Relaxed crystal structures

Zn3TeSe2 (I-4m2), relaxed in r2SCAN+rVV10:
{"group": "I-4m2", "cell": {"a": 4.102, "c": 17.297}, "sites": [["Te", "2a", 0, 0, 0], ["Se", "4e", 0, 0, 0.3288], ["Zn", "4f", 0, 0.5, 0.092], ["Zn", "2d", 0, 0.5, 0.75]]}

Ga2TeSe2 (Cc), relaxed in r2SCAN+rVV10:
{"group": "Cc", "cell": {"a": 6.783, "b": 12.197, "c": 6.921, "beta": 109.4}, "sites": [["Ga", "4a", 0.0462, 0.0928, 0.0201], ["Ga", "4a", 0.0126, 0.255, 0.501], ["Se", "4a", 0.4115, 0.0884, 0.1436], ["Se", "4a", 0.3988, 0.2405, 0.6224], ["Te", "4a", 0.3616, 0.4212, 0.1208]]}

GaAlTeSe2 (Cc), relaxed in r2SCAN+rVV10:
{"group": "Cc", "cell": {"a": 6.913, "b": 12.082, "c": 6.759, "beta": 109.04}, "sites": [["Ga", "4a", 0.0126, 0.0833, 0.001], ["Al", "4a", -0.001, 0.2446, 0.5013], ["Te", "4a", 0.3978, 0.0817, 0.1558], ["Se", "4a", 0.3767, 0.2492, 0.6197], ["Se", "4a", 0.3619, 0.42, 0.1158]]}

GaAlTeSe2 (Cc), relaxed in rev-vdW-DF2:
{"group": "Cc", "cell": {"a": 6.945, "b": 12.109, "c": 6.811, "beta": 109.31}, "sites": [["Ga", "4a", 0.0126, 0.0839, 0.001], ["Al", "4a", -0.001, 0.2449, 0.5016], ["Te", "4a", 0.4015, 0.08, 0.1596], ["Se", "4a", 0.3786, 0.245, 0.6189], ["Se", "4a", 0.3556, 0.4197, 0.1128]]}

Sr2PbTeSe2 (I4/mmm), relaxed in r2SCAN+rVV10:
{"group": "I4/mmm", "cell": {"a": 4.481, "c": 19.107}, "sites": [["Pb", "2a", 0, 0, 0], ["Te", "2b", 0, 0, 0.5], ["Se", "4e", 0, 0, 0.1665], ["Sr", "4e", 0, 0, 0.3293]]}

MgCd2TeSe2 (I-4m2), relaxed in r2SCAN+rVV10:
{"group": "I-4m2", "cell": {"a": 4.396, "c": 18.316}, "sites": [["Te", "2a", 0, 0, 0], ["Se", "4e", 0, 0, 0.3239], ["Cd", "4f", 0, 0.5, 0.0941], ["Mg", "2d", 0, 0.5, 0.75]]}

Zn3TeSe2 (P3m1), relaxed in r2SCAN+rVV10:
{"group": "P3m1", "cell": {"a": 4.096, "c": 10.026}, "sites": [["Zn", "1a", 0, 0, 0], ["Te", "1a", 0, 0, 0.262], ["Zn", "1b", "1/3", "2/3", 0.3623], ["Se", "1b", "1/3", "2/3", 0.6049], ["Zn", "1c", "2/3", "1/3", 0.68], ["Se", "1c", "2/3", "1/3", 0.9242]]}

CdZn2TeSe2 (Imm2), relaxed in r2SCAN+rVV10:
{"group": "Imm2", "cell": {"a": 12.687, "b": 4.166, "c": 5.914}, "sites": [["Cd", "2a", 0, 0, 0], ["Te", "2b", 0, 0.5, 0.3117], ["Se", "4c", 0.178, 0, 0.7671], ["Zn", "4c", 0.3225, 0, 0.0401]]}

CdZn2TeSe2 (Cc), relaxed in r2SCAN+rVV10:
{"group": "Cc", "cell": {"a": 7.277, "b": 12.628, "c": 7.197, "beta": 109.1}, "sites": [["Zn", "4a", 0, 0.0818, 0], ["Zn", "4a", 0.0202, 0.2373, 0.501], ["Cd", "4a", 0.0265, 0.4039, 0.0238], ["Te", "4a", 0.3791, 0.0945, 0.1163], ["Se", "4a", 0.3788, 0.2652, 0.6365], ["Se", "4a", 0.4084, 0.419, 0.1375]]}

Zn3TeSe2 (Imm2), relaxed in r2SCAN+rVV10:
{"group": "Imm2", "cell": {"a": 12.288, "b": 4.1, "c": 5.771}, "sites": [["Zn", "2a", 0, 0, 0], ["Te", "2b", 0, 0.5, 0.2761], ["Se", "4c", 0.1687, 0, 0.7734], ["Zn", "4c", 0.3249, 0, 0.036]]}

CdZn2TeSe2 (Cc), relaxed in r2SCAN+rVV10:
{"group": "Cc", "cell": {"a": 12.537, "b": 7.296, "c": 7.956, "beta": 120.86}, "sites": [["Cd", "4a", 0.98, 0.0983, 0.975], ["Zn", "4a", 0.3358, 0.0859, -0.0137], ["Zn", "4a", 0.6633, 0.0664, 0.015], ["Te", "4a", 0.1323, 0.0998, 0.3797], ["Se", "4a", 0.4519, 0.0612, 0.3511], ["Se", "4a", 0.7764, 0.0918, 0.377]]}

CdZn2TeSe2 (Cc), relaxed in r2SCAN+rVV10:
{"group": "Cc", "cell": {"a": 7.291, "b": 12.546, "c": 7.286, "beta": 109.89}, "sites": [["Zn", "4a", 0, 0.0804, 0], ["Cd", "4a", 0.0202, 0.2397, 0.5024], ["Zn", "4a", 0.0266, 0.4101, 0.018], ["Te", "4a", 0.3842, 0.078, 0.1368], ["Se", "4a", 0.4042, 0.2534, 0.6176], ["Se", "4a", 0.383, 0.4266, 0.1396]]}
